Relaxed structures from a DFT study of pyridine adsorbed on hydroxylated bixbyite Y2O3(111), with 3.1 bridging OH per nm²

They can include metastable forms and reference structures, such as a clean host or a free molecule. Learned potentials proposed many of the starting structures, and made any amorphous part.

A slab (C5H17NO78Y48), relaxed in r2SCAN+rVV10 with the first 49 atoms held:
149
Lattice="14.9658 0 0 -7.4829 12.9608 0 0 0 32" pbc="T T F"
H -1.825 3.313 5.002
H 5.525 9.718 5.001
H -3.696 12.884 5
H 0.259 6.599 5.153
H -1.896 9.438 5.152
H 1.629 9.884 5.155
O -1.912 3.443 5.949
O 5.454 9.578 5.948
O -3.539 12.895 5.947
O 0.044 6.606 6.089
O -1.782 9.615 6.089
O 1.737 9.692 6.09
O 3.625 6.319 6.573
O -3.821 6.657 6.573
O 0.195 12.936 6.573
O 10.947 0.073 6.771
O 9.253 3.142 6.771
O 2.075 3.438 6.77
O 5.58 3.372 6.772
O 7.615 6.438 6.772
O 9.425 9.44 6.77
Y -1.958 5.545 7.085
Y 3.656 8.487 7.086
Y -1.699 11.879 7.085
Y 3.739 2.058 7.239
Y 7.326 2.067 7.162
Y 11.31 2.204 7.24
Y 9.509 5.306 7.162
Y 5.612 5.577 7.162
Y 7.397 8.688 7.24
Y 1.765 5.472 7.426
Y -0.001 8.637 7.362
Y -3.624 8.691 7.426
Y 1.857 11.748 7.427
Y 0.221 2.395 7.503
Y -5.519 11.567 7.505
Y 5.295 11.95 7.504
O 1.839 0.818 7.775
O 13.335 1.179 7.775
O 7.274 10.954 7.776
O 5.481 0.798 8.087
O 11.531 4.343 8.086
O -0.264 4.528 8.118
O 5.435 7.81 8.087
O 3.69 10.464 8.118
O -3.429 10.92 8.118
O -1.657 7.545 8.301
O 1.773 7.75 8.301
O -0.12 10.617 8.302
O 7.57 2.308 9.305
O 5.704 5.236 9.302
O 9.167 5.385 9.301
O 11.032 1.926 9.475
O 3.641 2.432 9.476
O 7.774 8.584 9.472
O 2.038 5.151 9.646
O -4.042 8.612 9.642
O 2 12.148 9.641
O 0.232 2.157 9.741
O -5.736 11.681 9.74
O 5.506 12.081 9.737
Y 2.099 0.945 10.115
Y 13.099 1.347 10.114
Y 7.25 10.662 10.114
Y 5.618 1.33 10.19
Y 10.992 4.187 10.185
Y 5.835 7.417 10.184
Y -0.002 4.338 10.346
Y -3.746 10.784 10.332
Y 3.739 10.799 10.327
Y 7.48 4.311 10.356
Y 9.134 1.218 10.476
Y 3.974 4.431 10.471
Y 1.869 7.275 10.536
Y 9.336 7.291 10.463
Y -2.117 7.683 10.54
Y 0.247 10.941 10.522
O -0.244 6.507 10.93
O 1.982 9.507 10.903
O -1.732 9.921 10.897
O 4.025 0.009 11.019
O 12.933 3.474 11.015
O 5.486 9.456 11.014
O 7.194 0.058 11.184
O 11.301 6.185 11.17
O 3.952 6.688 11.173
O 5.788 3.217 11.386
O 9.273 3.389 11.386
O 7.381 6.324 11.38
O 13.189 0.869 12.35
O 1.645 1.099 12.353
O 7.611 10.978 12.353
O 9.449 7.841 12.546
O 3.759 11.118 12.549
O 9.547 0.836 12.567
O 0.271 4.16 12.571
O 3.443 4.263 12.563
O -4.02 10.627 12.568
O 1.67 7.422 12.828
O -1.922 7.837 12.862
O 0.239 10.659 12.854
Y 2.184 9.608 13.13
Y -1.903 10.049 13.11
Y -1.754 3.173 13.221
Y -0.247 6.3 13.215
Y 5.619 9.852 13.221
Y -3.865 12.891 13.225
Y 7.483 12.958 13.288
Y 3.678 6.398 13.401
Y 11.171 6.559 13.411
Y 0.107 12.926 13.426
Y 9.358 3.046 13.536
Y 5.451 3.313 13.536
Y 7.631 6.569 13.53
Y 11.321 0.157 13.57
Y 1.96 3.084 13.573
Y 9.161 9.701 13.573
O 7.353 2.19 13.923
O -2.102 5.207 13.87
O 9.363 5.25 13.911
O 5.717 5.478 13.913
O 4.015 8.549 13.898
O -1.928 12.159 13.882
O 3.815 1.953 14.099
O 11.358 2.32 14.096
O 7.263 8.664 14.096
O -0.043 2.03 14.568
O 5.742 11.9 14.567
O -5.7 11.971 14.565
O 2.055 5.154 14.759
O 2.015 12.14 14.751
O -4.191 8.509 14.854
N -0.019 7.81 15.413
H -2.043 8.236 15.421
H -0.278 2.04 15.499
H 5.859 11.701 15.499
H -5.586 12.172 15.498
H 2.02 7.557 15.551
H 1.905 5.249 15.702
H 1.948 11.958 15.69
H -4.252 8.436 15.81
C -1.068 8.562 15.776
C 1.189 8.184 15.851
C -0.947 9.724 16.529
C 1.404 9.323 16.618
H -1.828 10.312 16.758
H 2.412 9.574 16.923
C 0.315 10.116 16.954
H 0.442 11.022 17.536

A slab (C5H17NO78Y48), relaxed in r2SCAN+rVV10 with the first 49 atoms held:
149
Lattice="14.9658 0 0 -7.4829 12.9608 0 0 0 32" pbc="T T F"
H -1.825 3.313 5.002
H 5.525 9.718 5.001
H -3.696 12.884 5
H 0.259 6.599 5.153
H -1.896 9.438 5.152
H 1.629 9.884 5.155
O -1.912 3.443 5.949
O 5.454 9.578 5.948
O -3.539 12.895 5.947
O 0.044 6.606 6.089
O -1.782 9.615 6.089
O 1.737 9.692 6.09
O 3.625 6.319 6.573
O -3.821 6.657 6.573
O 0.195 12.936 6.573
O 10.947 0.073 6.771
O 9.253 3.142 6.771
O 2.075 3.438 6.77
O 5.58 3.372 6.772
O 7.615 6.438 6.772
O 9.425 9.44 6.77
Y -1.958 5.545 7.085
Y 3.656 8.487 7.086
Y -1.699 11.879 7.085
Y 3.739 2.058 7.239
Y 7.326 2.067 7.162
Y 11.31 2.204 7.24
Y 9.509 5.306 7.162
Y 5.612 5.577 7.162
Y 7.397 8.688 7.24
Y 1.765 5.472 7.426
Y -0.001 8.637 7.362
Y -3.624 8.691 7.426
Y 1.857 11.748 7.427
Y 0.221 2.395 7.503
Y -5.519 11.567 7.505
Y 5.295 11.95 7.504
O 1.839 0.818 7.775
O 13.335 1.179 7.775
O 7.274 10.954 7.776
O 5.481 0.798 8.087
O 11.531 4.343 8.086
O -0.264 4.528 8.118
O 5.435 7.81 8.087
O 3.69 10.464 8.118
O -3.429 10.92 8.118
O -1.657 7.545 8.301
O 1.773 7.75 8.301
O -0.12 10.617 8.302
O 7.569 2.309 9.305
O 5.703 5.236 9.302
O 9.166 5.385 9.3
O 11.031 1.926 9.475
O 3.641 2.432 9.476
O 7.774 8.585 9.472
O 2.037 5.151 9.646
O -4.041 8.612 9.642
O 1.999 12.148 9.64
O 0.231 2.157 9.74
O -5.736 11.68 9.74
O 5.505 12.081 9.737
Y 2.099 0.945 10.115
Y 13.098 1.347 10.113
Y 7.25 10.662 10.115
Y 5.617 1.33 10.19
Y 10.991 4.187 10.185
Y 5.833 7.418 10.185
Y -0.002 4.338 10.345
Y -3.747 10.784 10.332
Y 3.739 10.8 10.327
Y 7.479 4.311 10.356
Y 9.133 1.218 10.475
Y 3.973 4.431 10.472
Y 1.868 7.275 10.536
Y 9.335 7.291 10.461
Y -2.117 7.683 10.54
Y 0.246 10.941 10.522
O -0.244 6.506 10.93
O 1.98 9.507 10.901
O -1.733 9.921 10.898
O 4.024 0.009 11.02
O 12.932 3.474 11.014
O 5.485 9.457 11.015
O 7.193 0.058 11.184
O 11.3 6.185 11.169
O 3.951 6.688 11.173
O 5.786 3.217 11.387
O 9.272 3.389 11.385
O 7.379 6.324 11.38
O 13.188 0.87 12.35
O 1.644 1.1 12.353
O 7.609 10.979 12.353
O 9.448 7.841 12.544
O 3.756 11.119 12.55
O 9.546 0.837 12.566
O 0.269 4.158 12.57
O 3.441 4.263 12.564
O -4.02 10.627 12.569
O 1.668 7.424 12.826
O -1.921 7.837 12.862
O 0.239 10.66 12.856
Y 2.183 9.607 13.128
Y -1.904 10.049 13.112
Y -1.756 3.173 13.221
Y -0.244 6.296 13.216
Y 5.616 9.853 13.221
Y -3.866 12.891 13.226
Y 7.481 12.958 13.288
Y 3.676 6.398 13.402
Y 11.169 6.558 13.409
Y 0.106 12.928 13.426
Y 9.357 3.046 13.536
Y 5.449 3.314 13.537
Y 7.63 6.569 13.529
Y 11.319 0.159 13.57
Y 1.958 3.084 13.575
Y 9.159 9.701 13.572
O 7.351 2.191 13.923
O -2.102 5.208 13.871
O 9.362 5.251 13.909
O 5.715 5.479 13.913
O 4.013 8.549 13.899
O -1.929 12.159 13.882
O 3.814 1.953 14.099
O 11.357 2.321 14.096
O 7.261 8.664 14.095
O -0.045 2.03 14.568
O 5.74 11.9 14.567
O -5.702 11.971 14.565
O 2.047 5.16 14.753
O 2.012 12.154 14.757
O -4.201 8.506 14.855
N -0.024 7.787 15.422
H -2.063 8.125 15.429
H -0.28 2.04 15.5
H 5.857 11.701 15.499
H -5.588 12.172 15.498
H 2.028 7.63 15.556
H 1.883 5.272 15.692
H 1.945 11.984 15.698
C 1.168 8.222 15.85
H -4.262 8.433 15.81
C -1.104 8.497 15.776
C -1.034 9.678 16.505
C 1.332 9.383 16.596
H -1.94 10.229 16.724
H 2.329 9.683 16.897
C 0.21 10.135 16.918
H 0.299 11.058 17.479

A slab (C5H17NO78Y48), relaxed in r2SCAN+rVV10 with the first 49 atoms held:
149
Lattice="14.9658 0 0 -7.4829 12.9608 0 0 0 32" pbc="T T F"
H -1.825 3.313 5.002
H 5.525 9.718 5.001
H -3.696 12.884 5
H 0.259 6.599 5.153
H -1.896 9.438 5.152
H 1.629 9.884 5.155
O -1.912 3.443 5.949
O 5.454 9.578 5.948
O -3.539 12.895 5.947
O 0.044 6.606 6.089
O -1.782 9.615 6.089
O 1.737 9.692 6.09
O 3.625 6.319 6.573
O -3.821 6.657 6.573
O 0.195 12.936 6.573
O 10.947 0.073 6.771
O 9.253 3.142 6.771
O 2.075 3.438 6.77
O 5.58 3.372 6.772
O 7.615 6.438 6.772
O 9.425 9.44 6.77
Y -1.958 5.545 7.085
Y 3.656 8.487 7.086
Y -1.699 11.879 7.085
Y 3.739 2.058 7.239
Y 7.326 2.067 7.162
Y 11.31 2.204 7.24
Y 9.509 5.306 7.162
Y 5.612 5.577 7.162
Y 7.397 8.688 7.24
Y 1.765 5.472 7.426
Y -0.001 8.637 7.362
Y -3.624 8.691 7.426
Y 1.857 11.748 7.427
Y 0.221 2.395 7.503
Y -5.519 11.567 7.505
Y 5.295 11.95 7.504
O 1.839 0.818 7.775
O 13.335 1.179 7.775
O 7.274 10.954 7.776
O 5.481 0.798 8.087
O 11.531 4.343 8.086
O -0.264 4.528 8.118
O 5.435 7.81 8.087
O 3.69 10.464 8.118
O -3.429 10.92 8.118
O -1.657 7.545 8.301
O 1.773 7.75 8.301
O -0.12 10.617 8.302
O 7.568 2.317 9.305
O 5.696 5.242 9.308
O 9.167 5.391 9.303
O 11.03 1.927 9.476
O 3.638 2.442 9.479
O 7.775 8.582 9.476
O 2.042 5.157 9.644
O -4.041 8.61 9.645
O 1.994 12.152 9.64
O 0.23 2.148 9.736
O -5.731 11.68 9.74
O 5.506 12.083 9.736
Y 2.103 0.941 10.115
Y 13.095 1.345 10.113
Y 7.254 10.664 10.113
Y 5.613 1.343 10.187
Y 10.99 4.19 10.186
Y 5.833 7.422 10.189
Y 0.003 4.321 10.324
Y -3.731 10.784 10.341
Y 3.735 10.803 10.323
Y 7.478 4.318 10.358
Y 9.131 1.22 10.476
Y 3.969 4.441 10.487
Y 1.873 7.294 10.532
Y 9.339 7.293 10.475
Y -2.112 7.69 10.54
Y 0.225 10.938 10.531
O -0.229 6.488 10.908
O 1.978 9.517 10.907
O -1.737 9.902 10.907
O 4.029 0.018 11.02
O 12.929 3.475 11.016
O 5.488 9.46 11.009
O 7.188 0.071 11.178
O 11.306 6.184 11.179
O 3.938 6.703 11.19
O 5.781 3.23 11.394
O 9.271 3.391 11.386
O 7.378 6.328 11.389
O 13.188 0.873 12.354
O 1.647 1.106 12.354
O 7.617 10.983 12.351
O 0.27 4.129 12.536
O 3.769 11.135 12.534
O 9.543 0.837 12.574
O 3.431 4.285 12.586
O 9.459 7.837 12.564
O -4.023 10.648 12.568
O -1.871 7.796 12.848
O 0.222 10.681 12.836
O 1.632 7.466 12.855
Y -0.216 6.25 13.137
Y 2.175 9.655 13.142
Y -1.76 3.167 13.222
Y 5.622 9.857 13.214
Y -1.923 10.012 13.19
Y -3.856 12.893 13.227
Y -7.479 12.957 13.287
Y 3.649 6.432 13.424
Y -3.771 6.568 13.417
Y 0.095 12.927 13.4
Y 9.354 3.052 13.536
Y 5.445 3.332 13.544
Y 7.632 6.573 13.539
Y 11.323 0.154 13.566
Y 1.952 3.08 13.572
Y 9.176 9.707 13.579
O 7.348 2.2 13.924
O -2.063 5.208 13.912
O 9.373 5.254 13.912
O 5.699 5.499 13.93
O 4.006 8.572 13.881
O -1.927 12.168 13.904
O 3.81 1.968 14.106
O 11.355 2.32 14.1
O 7.267 8.67 14.091
O -0.048 2.035 14.567
O 5.743 11.905 14.565
O -5.699 11.979 14.569
O 1.894 5.211 14.712
O 2.025 12.031 14.718
O -4.094 8.558 14.761
H -1.45 7.326 15.371
H -0.285 2.038 15.497
N -1.042 9.342 15.549
H 5.856 11.692 15.495
H -5.58 12.176 15.502
H 1.823 5.349 15.659
H -3.796 8.676 15.665
H 1.994 11.867 15.663
C -0.901 8.07 15.947
H -0.625 11.312 15.931
C -0.442 10.296 16.27
C -0.132 7.701 17.041
H -0.054 6.656 17.314
C 0.346 10.017 17.379
C 0.517 8.694 17.763
H 0.811 10.826 17.93
H 1.135 8.442 18.617

A slab (C5H17NO78Y48), relaxed in r2SCAN+rVV10 with the first 49 atoms held:
149
Lattice="14.9658 0 0 -7.4829 12.9608 0 0 0 32" pbc="T T F"
H -1.825 3.313 5.002
H 5.525 9.718 5.001
H -3.696 12.884 5
H 0.259 6.599 5.153
H -1.896 9.438 5.152
H 1.629 9.884 5.155
O -1.912 3.443 5.949
O 5.454 9.578 5.948
O -3.539 12.895 5.947
O 0.044 6.606 6.089
O -1.782 9.615 6.089
O 1.737 9.692 6.09
O 3.625 6.319 6.573
O -3.821 6.657 6.573
O 0.195 12.936 6.573
O 10.947 0.073 6.771
O 9.253 3.142 6.771
O 2.075 3.438 6.77
O 5.58 3.372 6.772
O 7.615 6.438 6.772
O 9.425 9.44 6.77
Y -1.958 5.545 7.085
Y 3.656 8.487 7.086
Y -1.699 11.879 7.085
Y 3.739 2.058 7.239
Y 7.326 2.067 7.162
Y 11.31 2.204 7.24
Y 9.509 5.306 7.162
Y 5.612 5.577 7.162
Y 7.397 8.688 7.24
Y 1.765 5.472 7.426
Y -0.001 8.637 7.362
Y -3.624 8.691 7.426
Y 1.857 11.748 7.427
Y 0.221 2.395 7.503
Y -5.519 11.567 7.505
Y 5.295 11.95 7.504
O 1.839 0.818 7.775
O 13.335 1.179 7.775
O 7.274 10.954 7.776
O 5.481 0.798 8.087
O 11.531 4.343 8.086
O -0.264 4.528 8.118
O 5.435 7.81 8.087
O 3.69 10.464 8.118
O -3.429 10.92 8.118
O -1.657 7.545 8.301
O 1.773 7.75 8.301
O -0.12 10.617 8.302
O 7.569 2.308 9.305
O 5.703 5.236 9.302
O 9.166 5.385 9.301
O 11.031 1.926 9.475
O 3.641 2.432 9.476
O 7.774 8.584 9.472
O 2.037 5.151 9.646
O -4.042 8.612 9.642
O 1.999 12.148 9.64
O 0.232 2.157 9.74
O -5.736 11.681 9.74
O 5.505 12.081 9.737
Y 2.099 0.945 10.115
Y 13.099 1.347 10.113
Y 7.25 10.662 10.114
Y 5.618 1.33 10.19
Y 10.991 4.187 10.185
Y 5.834 7.418 10.184
Y -0.002 4.338 10.345
Y -3.747 10.784 10.332
Y 3.739 10.8 10.327
Y 7.479 4.311 10.356
Y 9.134 1.218 10.476
Y 3.973 4.431 10.472
Y 1.868 7.276 10.536
Y 9.335 7.291 10.462
Y -2.117 7.683 10.54
Y 0.246 10.941 10.522
O -0.244 6.506 10.93
O 1.981 9.507 10.902
O -1.733 9.921 10.898
O 4.024 0.009 11.02
O 12.932 3.474 11.014
O 5.485 9.456 11.014
O 7.194 0.058 11.184
O 11.3 6.185 11.17
O 3.951 6.688 11.173
O 5.787 3.217 11.387
O 9.273 3.389 11.386
O 7.38 6.324 11.38
O 13.188 0.87 12.35
O 1.645 1.1 12.353
O 7.61 10.978 12.353
O 9.449 7.841 12.545
O 3.758 11.119 12.549
O 9.546 0.836 12.567
O 0.27 4.158 12.57
O 3.442 4.263 12.564
O -4.02 10.627 12.569
O 1.669 7.423 12.827
O -1.922 7.837 12.862
O 0.238 10.66 12.854
Y 2.183 9.609 13.13
Y -1.904 10.049 13.111
Y -1.755 3.173 13.221
Y -0.245 6.298 13.216
Y 5.617 9.853 13.221
Y -3.866 12.891 13.226
Y 7.482 12.958 13.288
Y 3.677 6.398 13.401
Y 11.17 6.558 13.41
Y 0.106 12.926 13.426
Y 9.357 3.046 13.536
Y 5.45 3.314 13.537
Y 7.63 6.569 13.53
Y 11.32 0.158 13.57
Y 1.959 3.084 13.574
Y 9.16 9.701 13.573
O 7.352 2.19 13.924
O -2.102 5.207 13.871
O 9.363 5.25 13.91
O 5.716 5.479 13.913
O 4.014 8.549 13.899
O -1.929 12.159 13.883
O 3.814 1.953 14.099
O 11.357 2.32 14.096
O 7.262 8.663 14.095
O -0.045 2.03 14.568
O 5.741 11.9 14.567
O -5.701 11.971 14.565
O 2.049 5.158 14.755
O 2.014 12.143 14.752
O -4.197 8.507 14.854
N -0.022 7.795 15.419
H -2.055 8.17 15.425
H -0.279 2.04 15.499
H 5.858 11.701 15.499
H -5.587 12.172 15.498
H 2.025 7.598 15.556
H 1.89 5.263 15.696
H 1.947 11.969 15.692
H -4.258 8.435 15.81
C -1.09 8.522 15.776
C 1.177 8.204 15.852
C -0.998 9.696 16.514
C 1.362 9.356 16.606
H -1.894 10.263 16.736
H 2.364 9.636 16.909
C 0.254 10.127 16.932
H 0.358 11.043 17.502

A slab (C5H17NO78Y48), relaxed in r2SCAN+rVV10 with the first 49 atoms held:
149
Lattice="14.9658 0 0 -7.4829 12.9608 0 0 0 32" pbc="T T F"
H -1.825 3.313 5.002
H 5.525 9.718 5.001
H -3.696 12.884 5
H 0.259 6.599 5.153
H -1.896 9.438 5.152
H 1.629 9.884 5.155
O -1.912 3.443 5.949
O 5.454 9.578 5.948
O -3.539 12.895 5.947
O 0.044 6.606 6.089
O -1.782 9.615 6.089
O 1.737 9.692 6.09
O 3.625 6.319 6.573
O -3.821 6.657 6.573
O 0.195 12.936 6.573
O 10.947 0.073 6.771
O 9.253 3.142 6.771
O 2.075 3.438 6.77
O 5.58 3.372 6.772
O 7.615 6.438 6.772
O 9.425 9.44 6.77
Y -1.958 5.545 7.085
Y 3.656 8.487 7.086
Y -1.699 11.879 7.085
Y 3.739 2.058 7.239
Y 7.326 2.067 7.162
Y 11.31 2.204 7.24
Y 9.509 5.306 7.162
Y 5.612 5.577 7.162
Y 7.397 8.688 7.24
Y 1.765 5.472 7.426
Y -0.001 8.637 7.362
Y -3.624 8.691 7.426
Y 1.857 11.748 7.427
Y 0.221 2.395 7.503
Y -5.519 11.567 7.505
Y 5.295 11.95 7.504
O 1.839 0.818 7.775
O 13.335 1.179 7.775
O 7.274 10.954 7.776
O 5.481 0.798 8.087
O 11.531 4.343 8.086
O -0.264 4.528 8.118
O 5.435 7.81 8.087
O 3.69 10.464 8.118
O -3.429 10.92 8.118
O -1.657 7.545 8.301
O 1.773 7.75 8.301
O -0.12 10.617 8.302
O 7.573 2.312 9.309
O 5.701 5.242 9.309
O 9.174 5.396 9.308
O 11.024 1.928 9.478
O 3.641 2.444 9.479
O 7.78 8.58 9.478
O 2.046 5.158 9.644
O -4.038 8.606 9.644
O 1.991 12.149 9.643
O 0.229 2.149 9.732
O -5.736 11.684 9.734
O 5.506 12.081 9.733
Y 2.101 0.946 10.113
Y 13.093 1.344 10.11
Y 7.252 10.662 10.112
Y 5.617 1.34 10.19
Y 10.992 4.189 10.188
Y 5.837 7.422 10.189
Y 0.005 4.321 10.323
Y -3.743 10.791 10.324
Y 3.735 10.8 10.323
Y 7.482 4.315 10.357
Y 9.131 1.214 10.492
Y 3.972 4.441 10.489
Y 1.876 7.294 10.537
Y 9.345 7.296 10.488
Y -2.104 7.684 10.536
Y 0.227 10.935 10.535
O -0.224 6.487 10.911
O 1.975 9.519 10.91
O -1.751 9.906 10.907
O 4.026 0.02 11.01
O 12.931 3.475 11.006
O 5.49 9.46 11.009
O 7.186 0.059 11.191
O 11.316 6.189 11.19
O 3.944 6.703 11.191
O 5.786 3.229 11.394
O 9.273 3.392 11.395
O 7.388 6.329 11.39
O 13.183 0.873 12.341
O 1.644 1.11 12.348
O 7.623 10.97 12.348
O 0.273 4.121 12.531
O -4.046 10.652 12.532
O 3.772 11.132 12.526
O 9.534 0.828 12.591
O 3.436 4.285 12.588
O 9.476 7.838 12.589
O 1.64 7.465 12.858
O -1.838 7.805 12.858
O 0.197 10.644 12.852
Y -0.206 6.239 13.148
Y 2.181 9.662 13.15
Y -1.969 10.016 13.14
Y -1.76 3.154 13.212
Y 5.623 9.867 13.218
Y -3.868 12.902 13.22
Y 7.476 12.952 13.285
Y 3.653 6.432 13.425
Y -3.739 6.574 13.424
Y 0.087 12.904 13.427
Y 9.357 3.046 13.545
Y 5.45 3.328 13.545
Y 7.643 6.567 13.536
Y 11.329 0.14 13.581
Y 1.951 3.078 13.571
Y 9.178 9.728 13.578
O 7.348 2.19 13.93
O -2.065 5.195 13.877
O 9.39 5.263 13.933
O 5.709 5.497 13.932
O 4.016 8.572 13.883
O -1.948 12.143 13.882
O 3.812 1.967 14.101
O 11.356 2.312 14.099
O 7.277 8.663 14.109
O 5.735 11.905 14.537
O -5.689 11.986 14.536
O -0.049 2.028 14.561
O 1.881 5.213 14.702
O -3.922 8.699 14.713
O 2.022 11.966 14.694
H -0.299 2.025 15.489
H 5.939 11.77 15.48
H -5.598 12.145 15.48
H 1.793 5.34 15.65
H 1.98 11.826 15.643
H -3.74 8.739 15.655
H 6.672 9.395 16.396
C 7.393 10.054 16.868
H 8.899 8.535 17.021
N 7.022 11.325 17.054
C 8.654 9.574 17.207
C 7.914 12.159 17.597
H 0.103 0.224 17.737
C -5.393 10.45 17.767
H -4.4 10.113 18.041
C -5.77 11.773 17.969
H -5.086 12.494 18.4
